Relaxed point defects in In3GaSb4 (I-42m)

Each is one defect in a periodic cell, named by the atoms that it adds and removes. Nearby atoms may have rearranged, and its site needn't be the most stable one. Unless it was free, the lattice is the bulk crystal's, which may come from another functional.

He in place of one Ga atom (Ga5HeIn18Sb24, charge -3), relaxed in r2SCAN+rVV10:
48
Lattice="3.2096 -9.6289 -6.4066 3.2096 9.6289 -6.4066 9.6289 -3.2096 6.4066" pbc="T T T"
In 9.531 0.075 -9.572
In 6.504 3.133 -9.576
In 6.282 -3.133 -9.522
Sb 7.919 -4.865 -7.959
Sb 11.242 -1.562 -7.976
Sb 4.869 4.828 -7.969
Sb 7.749 1.337 -7.822
Sb 5.087 -1.335 -7.728
Ga 6.381 -6.405 -6.418
In 16.007 -3.247 -6.387
Ga 12.799 -0.049 -6.403
In 9.555 -3.192 -6.305
In 3.235 3.154 -6.297
Sb 7.779 -1.405 -5.087
Sb 5.002 1.352 -5.085
Sb 7.924 -7.987 -4.904
Sb 4.845 -4.87 -4.882
Sb 11.329 -4.898 -4.884
Sb 11.233 1.485 -4.899
Sb 7.911 4.81 -4.917
Sb 14.339 -1.557 -4.829
He 8.036 1.626 -4.797
Sb 4.868 7.911 -4.848
In 6.51 -3.164 -3.316
In 9.57 -0.21 -3.272
In 3.247 0.094 -3.298
In 6.218 3.142 -3.279
In 9.622 -6.443 -3.249
In 12.821 3.14 -3.245
In 9.555 6.378 -3.239
In 12.915 -3.343 -3.106
Sb 8.066 1.639 -1.658
Sb 8.1 -4.744 -1.587
Sb 4.717 -1.707 -1.633
Sb 1.643 1.643 -1.552
Sb 11.133 4.702 -1.584
Sb 11.131 -8.12 -1.544
Sb 11.199 -1.704 -1.534
In 6.357 -6.492 -0.199
In 12.894 -6.36 -0.138
In 6.394 -0.023 -0.074
Ga 9.566 3.152 -0.051
Ga 3.192 -3.224 -0.032
Ga 9.646 -3.242 -0.006
Sb 11.174 -4.782 1.535
Sb 8.063 -1.71 1.513
Sb 11.136 1.689 1.533
In 9.6 -0.014 3.187

He in place of one Ga atom (Ga5HeIn18Sb24, charge -1), loosely relaxed in r2SCAN+rVV10:
48
Lattice="3.2096 -9.6289 -6.4066 3.2096 9.6289 -6.4066 9.6289 -3.2096 6.4066" pbc="T T T"
In 6.274 -3.068 -9.553
In 9.487 0.134 -9.586
In 6.471 3.17 -9.577
Sb 7.88 -4.865 -8.015
Sb 11.275 -1.456 -8.027
Sb 4.867 4.915 -7.993
Sb 5.014 -1.3 -7.763
Sb 7.725 1.399 -7.804
In 9.677 -3.261 -6.548
In 9.477 3.155 -6.506
Ga 6.404 -6.409 -6.439
Ga 12.813 0.001 -6.407
In 3.228 3.289 -6.335
He 7.016 -0.536 -5.69
Sb 4.968 1.474 -5.121
Sb 7.911 -7.954 -4.892
Sb 4.807 -4.891 -4.947
Sb 11.327 -4.899 -4.878
Sb 14.35 -1.514 -4.866
Sb 11.278 1.576 -4.912
Sb 7.898 4.903 -4.895
Sb 4.843 7.98 -4.855
Sb 8.508 -2.111 -4.29
In 3.254 0.118 -3.362
In 6.256 3.186 -3.334
In 9.603 -6.426 -3.246
In 12.899 -3.276 -3.176
In 6.291 -3.325 -3.147
In 9.712 0.096 -3.13
Sb 11.131 -8.102 -1.569
Sb 4.683 -1.614 -1.59
Sb 1.677 1.676 -1.598
Sb 8.02 1.739 -1.602
Sb 11.133 4.772 -1.594
Sb 8.092 -4.811 -1.504
Sb 11.249 -1.662 -1.51
In 12.863 -6.333 -0.174
Ga 9.618 3.213 -0.053
Ga 3.165 -3.169 -0.025
Ga 9.638 -3.191 -0.035
In 6.4 0.014 -0.043
Sb 11.168 -4.735 1.494
Sb 8.084 -1.663 1.494
Sb 11.125 1.744 1.544
In 6.373 -3.181 3.147
In 9.622 -6.386 3.156
In 9.614 0.014 3.173
In 9.608 -3.187 6.381

He in place of one Ga atom (Ga5HeIn18Sb24, charge +1), loosely relaxed in r2SCAN+rVV10:
48
Lattice="3.2096 -9.6289 -6.4066 3.2096 9.6289 -6.4066 9.6289 -3.2096 6.4066" pbc="T T T"
In 9.55 -0.119 -9.677
In 5.983 -3.132 -9.337
Sb 7.999 1.652 -8.119
Sb 11.245 -1.6 -7.964
Sb 4.845 4.856 -8.019
Sb 7.824 -4.882 -7.947
Sb 6.216 -0.142 -6.742
Ga 6.338 -6.49 -6.462
In 9.594 -3.284 -6.398
Ga 6.295 6.363 -6.385
Ga 12.792 -0.153 -6.345
Sb 4.749 -4.796 -5.149
Sb 7.855 -8.047 -4.919
Sb 11.296 -4.995 -4.858
Sb 7.912 -1.572 -4.853
Sb 11.296 1.504 -4.921
He 8 1.593 -4.888
Sb 7.927 4.876 -4.919
Sb 4.816 1.55 -4.845
Sb 14.268 -1.791 -4.737
Sb 4.663 7.804 -4.739
In 3.112 -6.38 -3.412
In 9.587 -6.592 -3.267
In 6.252 -3.291 -3.296
In 3.104 -0.11 -3.302
In 9.658 -0.019 -3.221
In 6.398 3.262 -3.213
In 9.59 6.368 -3.213
In 12.93 -3.686 -2.907
Sb 8.106 -4.742 -1.715
Sb 4.609 -1.751 -1.575
Sb 11.195 -1.774 -1.577
Sb 1.607 1.594 -1.614
Sb 8.031 1.623 -1.554
Sb 11.162 4.678 -1.619
Sb 11.122 -8.207 -1.528
In 13.018 -6.185 -0.67
In 6.481 -6.361 -0.083
Ga 9.591 -3.241 -0.061
In 6.33 -0.086 -0.068
In 12.797 -0.004 -0.045
Ga 9.613 3.142 -0.046
In 12.804 6.34 0.002
Sb 11.233 -4.847 1.274
Sb 8.021 -1.753 1.478
Sb 11.097 1.63 1.556
In 9.67 -6.427 3.079
In 9.524 -0.085 3.149

He in place of one Ga atom (Ga5HeIn18Sb24, charge -2, atomic moments summing to 0.5 μB), loosely relaxed in r2SCAN+rVV10:
48
Lattice="3.2096 -9.6289 -6.4066 3.2096 9.6289 -6.4066 9.6289 -3.2096 6.4066" pbc="T T T"
In 9.528 0.074 -9.583
In 6.494 3.128 -9.583
In 6.281 -3.139 -9.548
Sb 7.905 -4.882 -7.975
Sb 11.257 -1.555 -7.985
Sb 4.866 4.83 -7.97
Sb 7.754 1.337 -7.815
Sb 5.056 -1.375 -7.724
Ga 6.379 -6.417 -6.43
In 9.574 -3.211 -6.374
Ga 12.806 -0.045 -6.413
In 3.215 3.152 -6.355
Ga 6.391 6.398 -6.432
Sb 7.803 -1.446 -5.055
Sb 4.975 1.36 -5.056
Sb 7.914 -7.986 -4.9
Sb 4.841 -4.896 -4.88
Sb 11.324 -4.912 -4.884
Sb 11.243 1.495 -4.909
Sb 7.915 4.815 -4.918
Sb 14.344 -1.562 -4.836
He 8.059 1.642 -4.777
Sb 4.861 7.914 -4.848
In 9.618 -6.453 -3.262
In 6.466 -3.177 -3.31
In 9.58 -0.171 -3.276
In 3.232 0.062 -3.292
In 6.247 3.149 -3.283
In 12.813 3.142 -3.25
In 9.558 6.369 -3.248
In 12.913 -3.35 -3.133
Sb 11.133 -8.122 -1.552
Sb 8.099 -4.747 -1.609
Sb 4.705 -1.714 -1.609
Sb 11.175 -1.73 -1.551
Sb 1.644 1.644 -1.565
Sb 8.054 1.631 -1.632
Sb 11.135 4.705 -1.585
In 6.358 -6.48 -0.21
In 12.871 -6.385 -0.119
In 6.381 -0.034 -0.059
Ga 9.577 3.148 -0.072
Ga 9.625 -3.252 -0.013
In 12.805 6.381 0.005
Sb 11.157 -4.792 1.533
Sb 8.056 -1.716 1.516
Sb 11.129 1.675 1.536
In 9.592 -0.024 3.178
